Relaxed point defects in Ba2BiInS5 (Pnma)

Each is one defect in a periodic cell, named by the atoms that it adds and removes. Nearby atoms may have rearranged, and its site needn't be the most stable one. Unless it was free, the lattice is the bulk crystal's, which may come from another functional.

Mg in place of one In atom (Ba16Bi8In7MgS40, charge +1), loosely relaxed in r2SCAN+rVV10:
72
Lattice="0 8.9168 9.1668 0 8.9168 -9.1668 -12.3356 8.9168 0" pbc="T T T"
S -3.596 11.148 -8.159
In -1.075 11.144 -7.649
S -6.832 12.995 -7.628
S -0.772 9.271 -6.141
S -9.69 15.658 -5.66
Ba -3.997 8.954 -5.637
Ba -3.995 13.338 -5.643
Bi -12.165 15.55 -4.956
S -6.351 15.641 -5.025
Bi -0.255 11.145 -4.233
S -6.01 11.149 -4.117
S -2.654 6.644 -3.587
S -2.656 15.648 -3.588
Ba -8.46 17.764 -3.469
S -2.656 11.147 -3.391
Ba -8.355 13.438 -3.393
In -5.024 6.603 -3.051
S -11.664 13.73 -3.052
S -11.729 17.473 -3.068
S -11.727 22.653 -3.074
In -5.025 15.685 -3.049
S -5.477 8.517 -1.557
S -5.475 13.776 -1.551
In -11.185 15.625 -1.553
S -5.532 17.519 -1.505
Ba -2.162 4.528 -1.192
Ba -2.161 17.764 -1.193
Ba -2.199 8.804 -1.117
S -8.742 11.144 -1.081
Ba -2.197 13.488 -1.119
S -8.811 15.63 -1.021
S -9.822 20.065 -0.947
S -11.923 20.066 -0.568
S -12.201 11.144 -0.506
Bi -6.269 11.145 -0.356
Bi -5.962 20.063 -0.156
S -0.148 6.631 0.448
Bi -5.953 6.694 0.367
Bi -5.953 15.602 0.37
S -0.148 15.657 0.445
S -3.214 11.147 0.851
S -3.517 6.638 1.124
Ba -10.093 8.968 1.096
Ba -10.091 13.319 1.101
S -3.517 15.658 1.125
Ba -10.15 17.78 1.282
Ba -10.149 22.349 1.283
S -6.733 9.298 1.549
Mg -0.947 11.149 1.52
S -6.733 12.992 1.547
S -6.831 18.217 1.543
S -0.631 9.27 2.941
S -0.629 13.023 2.944
S -0.768 4.101 3.025
In -7.338 11.146 3.06
In -7.354 20.067 3.084
Ba -3.898 9.013 3.354
Ba -3.897 13.28 3.351
S -9.739 11.142 3.467
S -9.69 15.552 3.506
S -9.706 20.063 3.6
S -6.352 15.565 4.141
Bi -12.166 15.662 4.208
Bi -0.238 11.145 4.817
S -6.159 11.147 5.132
S -2.676 11.146 5.644
Ba -8.459 13.442 5.695
Ba -8.356 17.772 5.771
S -11.663 17.478 6.113
In -11.183 15.579 7.611
S -5.531 13.691 7.661
S -8.809 15.578 8.14

Mg in place of one In atom (Ba32Bi16In15MgS80, charge -1), relaxed in r2SCAN+rVV10:
144
Lattice="-12.3356 8.9168 -9.1668 -12.3356 8.9168 9.1668 12.3356 8.9168 -9.1668" pbc="T T T"
S -0.691 18.189 -15.296
S 2.657 15.602 -14.91
Ba -3.971 17.892 -14.887
Bi 0.22 15.602 -14.136
S -6.018 20.064 -13.329
S -2.625 15.602 -12.71
Ba 3.966 13.44 -12.63
S 0.688 13.748 -12.231
In -4.998 15.599 -12.205
S -5.488 13.734 -10.691
In 1.163 15.624 -10.725
S -5.491 17.478 -10.704
S -8.797 11.144 -10.303
S 3.504 11.143 -10.333
Ba -2.204 17.773 -10.306
S -8.827 20.06 -10.317
Ba -2.189 13.406 -10.231
S -8.802 15.61 -10.223
S 0.076 11.146 -9.601
Bi 5.939 11.145 -9.558
Bi -6.328 11.146 -9.511
Bi -6.392 20.062 -9.546
Bi -5.953 15.608 -8.802
S -12.486 15.616 -8.742
S -0.152 15.648 -8.737
S -12.486 24.511 -8.742
Ba -10.136 8.98 -8.071
Ba 2.129 9.016 -8.081
S -3.531 11.148 -8.122
S 8.784 11.148 -8.131
Ba -10.136 13.31 -8.071
Ba 2.129 13.274 -8.081
S -3.543 20.064 -8.131
S -3.517 15.63 -8.024
Ba -10.143 17.89 -8.045
Ba -10.143 22.232 -8.046
S 5.466 9.273 -7.665
S 5.465 13.019 -7.666
S -6.859 9.267 -7.64
In -13.512 11.146 -7.633
Mg -1.198 11.147 -7.633
S -6.861 13.025 -7.641
S -6.856 18.194 -7.646
In -13.496 20.062 -7.597
S -6.858 21.932 -7.647
S -0.703 9.267 -6.216
In 5.003 11.146 -6.154
S -0.702 13.026 -6.216
In -7.34 11.146 -6.14
S -13.025 13.021 -6.13
S -13.013 18.198 -6.081
S -0.683 18.189 -6.112
In -7.338 20.063 -6.132
S -13.012 21.927 -6.081
Ba -3.952 9.003 -5.752
Ba -3.953 13.292 -5.753
S 2.642 6.724 -5.748
Ba -16.306 13.319 -5.721
S -9.678 15.6 -5.743
S 2.641 15.562 -5.748
Ba -16.295 17.899 -5.711
Ba -3.965 17.906 -5.712
Ba -16.295 22.229 -5.712
S -9.72 11.144 -5.647
S 2.633 11.144 -5.63
S -9.713 20.061 -5.631
S -6.32 6.68 -5.035
S 6.017 6.679 -5.028
Bi 0.199 6.763 -4.985
Bi 0.199 15.528 -4.984
Bi -12.116 15.605 -4.968
S -6.32 15.61 -5.035
Bi -0.252 11.146 -4.381
Bi -12.564 11.147 -4.233
Bi -12.563 20.063 -4.151
S -6.038 11.147 -4.144
S -18.351 20.064 -4.143
S -6.022 20.064 -4.143
S -2.627 6.692 -3.55
Ba -8.371 8.855 -3.471
Ba 3.959 8.856 -3.476
S -14.999 11.149 -3.454
S -2.661 11.149 -3.482
Ba -8.371 13.434 -3.47
Ba 3.96 13.434 -3.474
S -14.96 15.611 -3.542
S -2.627 15.604 -3.55
Ba -8.37 17.766 -3.464
Ba 3.953 4.509 -3.448
S -15.011 20.065 -3.435
S 0.673 4.827 -3.079
In -5.002 6.702 -3.051
S -11.652 8.57 -3.08
S 0.678 8.584 -3.061
S -11.653 13.721 -3.079
S 0.677 13.707 -3.059
In -5.002 15.59 -3.05
S -11.646 17.46 -3.064
In -17.333 15.61 -3.038
In 1.157 6.692 -1.576
In -11.172 15.584 -1.558
In 1.157 15.599 -1.576
S -5.481 4.824 -1.54
S -5.485 8.565 -1.532
S -17.825 13.732 -1.536
S -5.484 13.727 -1.531
S -17.824 17.476 -1.525
S -5.482 17.469 -1.54
Ba -2.19 8.875 -1.155
Ba -2.19 13.419 -1.154
Ba -2.194 4.529 -1.142
S -8.797 6.696 -1.06
S -8.827 11.143 -1.145
Ba -14.541 13.437 -1.138
S -21.138 15.595 -1.056
S -8.796 15.592 -1.06
Ba -14.524 17.805 -1.065
Ba -2.194 17.765 -1.143
S 0.141 2.229 -0.453
S -12.192 11.145 -0.448
Bi -6.392 11.145 -0.378
S 0.147 11.145 -0.425
Bi -5.947 6.687 0.361
Bi -18.289 15.603 0.365
S -12.488 15.561 0.43
Bi -5.948 15.607 0.361
S -3.533 11.148 1.04
S -3.512 6.692 1.135
Ba -10.136 8.973 1.136
Ba -10.135 13.316 1.136
S -15.853 15.585 1.143
S -3.512 15.606 1.135
S -6.848 9.274 1.521
In -13.501 11.146 1.547
S -6.85 13.017 1.521
In -7.328 11.146 3.034
S -13.017 13.02 3.054
S -9.705 11.144 3.534
Ba -16.301 13.305 3.453
S -6.318 6.695 4.139
Bi -12.553 11.147 4.951
Ba -8.383 8.864 5.719
S -14.993 11.149 5.725
S -11.662 8.548 6.088

Mg in place of one In atom (Ba32Bi16In15MgS80, atomic moments summing to 0.7 μB), relaxed in r2SCAN+rVV10:
144
Lattice="-12.3356 8.9168 -9.1668 -12.3356 8.9168 9.1668 12.3356 8.9168 -9.1668" pbc="T T T"
S -0.684 18.192 -15.305
S 2.658 15.601 -14.909
Ba -3.962 17.893 -14.89
Bi 0.217 15.602 -14.138
S -6.017 20.062 -13.316
S -2.629 15.605 -12.719
Ba 3.957 13.448 -12.643
S 0.684 13.75 -12.236
In -5.002 15.598 -12.211
S -5.489 13.731 -10.695
In 1.162 15.623 -10.726
S -5.495 17.477 -10.708
S -8.785 11.144 -10.292
S 3.48 11.143 -10.329
Ba -2.187 13.419 -10.263
Ba -2.204 17.775 -10.313
S -8.828 20.06 -10.308
S -8.803 15.606 -10.218
S 0.116 11.145 -9.63
Bi -6.319 11.145 -9.5
Bi 5.923 11.145 -9.539
Bi -6.392 20.061 -9.54
Bi -5.952 15.611 -8.806
S -12.481 15.615 -8.74
S -0.152 15.642 -8.734
S -12.481 24.51 -8.74
S -3.497 11.147 -8.18
S 8.788 11.147 -8.158
Ba -10.129 8.971 -8.057
Ba 2.144 8.993 -8.063
Ba -10.128 13.317 -8.057
Ba 2.145 13.296 -8.064
S -3.541 20.064 -8.137
S -3.515 15.627 -8.036
Ba -10.143 17.891 -8.042
Ba -10.142 22.23 -8.042
S 5.469 9.279 -7.656
Mg -1.159 11.146 -7.652
S 5.466 13.011 -7.656
S -6.836 9.269 -7.632
In -13.501 11.146 -7.645
S -6.837 13.021 -7.632
S -6.854 18.192 -7.645
In -13.489 20.062 -7.601
S -6.855 21.932 -7.646
S -0.698 9.273 -6.222
S -0.696 13.016 -6.221
In -7.327 11.145 -6.13
In 4.998 11.145 -6.134
S -13.021 13.017 -6.138
S -13.006 18.196 -6.088
S -0.677 18.192 -6.113
In -7.333 20.062 -6.131
S -13.006 21.928 -6.089
Ba -3.948 8.99 -5.767
Ba -3.948 13.303 -5.767
S 2.644 6.718 -5.739
Ba -16.299 13.317 -5.723
S -9.678 15.601 -5.742
S 2.644 15.568 -5.74
Ba -16.287 17.9 -5.711
Ba -3.966 17.902 -5.721
Ba -16.288 22.226 -5.712
S -9.704 11.143 -5.636
S 2.622 11.144 -5.626
S -9.707 20.06 -5.63
S -6.32 6.682 -5.039
S 6.015 6.684 -5.034
Bi 0.199 6.754 -4.986
Bi 0.199 15.536 -4.986
Bi -12.118 15.603 -4.97
S -6.32 15.607 -5.039
Bi -0.26 11.144 -4.389
Bi -12.559 11.146 -4.238
Bi -12.554 20.063 -4.165
S -6.009 11.146 -4.141
S -18.346 20.063 -4.138
S -6.024 20.063 -4.137
S -2.63 6.691 -3.554
S -14.963 15.605 -3.552
S -2.63 15.603 -3.554
Ba -8.37 8.851 -3.471
Ba 3.957 8.853 -3.461
S -14.994 11.148 -3.465
S -2.664 11.147 -3.488
Ba -8.369 13.437 -3.469
Ba 3.958 13.435 -3.461
Ba -8.379 17.757 -3.477
Ba 3.957 4.512 -3.447
S -15.001 20.065 -3.44
S 0.669 4.828 -3.08
In -5.003 6.695 -3.051
S -11.653 8.569 -3.083
S 0.673 8.588 -3.063
S -11.653 13.721 -3.081
S 0.671 13.701 -3.064
In -5.003 15.596 -3.051
S -11.651 17.457 -3.069
In -17.337 15.61 -3.044
In 1.159 6.696 -1.575
In -11.173 15.585 -1.559
In 1.159 15.592 -1.575
S -5.486 4.814 -1.535
S -5.487 8.559 -1.529
S -17.829 13.731 -1.54
S -5.486 13.731 -1.529
S -17.825 17.477 -1.529
S -5.487 17.477 -1.535
S -8.817 11.143 -1.151
Ba -2.191 4.533 -1.144
S -8.798 6.691 -1.06
Ba -2.19 8.868 -1.149
Ba -14.54 13.435 -1.146
Ba -2.19 13.425 -1.148
S -21.138 15.597 -1.051
S -8.797 15.597 -1.06
Ba -14.522 17.791 -1.096
Ba -2.19 17.759 -1.144
S 0.162 2.228 -0.462
S -12.183 11.145 -0.454
Bi -6.386 11.145 -0.371
S 0.149 11.144 -0.431
Bi -5.943 6.689 0.365
Bi -18.287 15.598 0.361
S -12.487 15.566 0.433
Bi -5.944 15.601 0.365
S -3.527 11.147 1.035
S -3.506 6.691 1.133
Ba -10.13 8.974 1.133
Ba -10.129 13.314 1.133
S -15.85 15.586 1.131
S -3.507 15.604 1.133
S -6.841 9.275 1.525
In -13.497 11.146 1.538
S -6.843 13.014 1.525
In -7.325 11.144 3.041
S -13.01 13.015 3.055
Ba -16.301 13.309 3.445
S -9.703 11.144 3.54
S -6.319 6.69 4.133
Bi -12.556 11.144 4.946
Ba -8.379 8.859 5.719
S -14.991 11.147 5.725
S -11.665 8.545 6.088
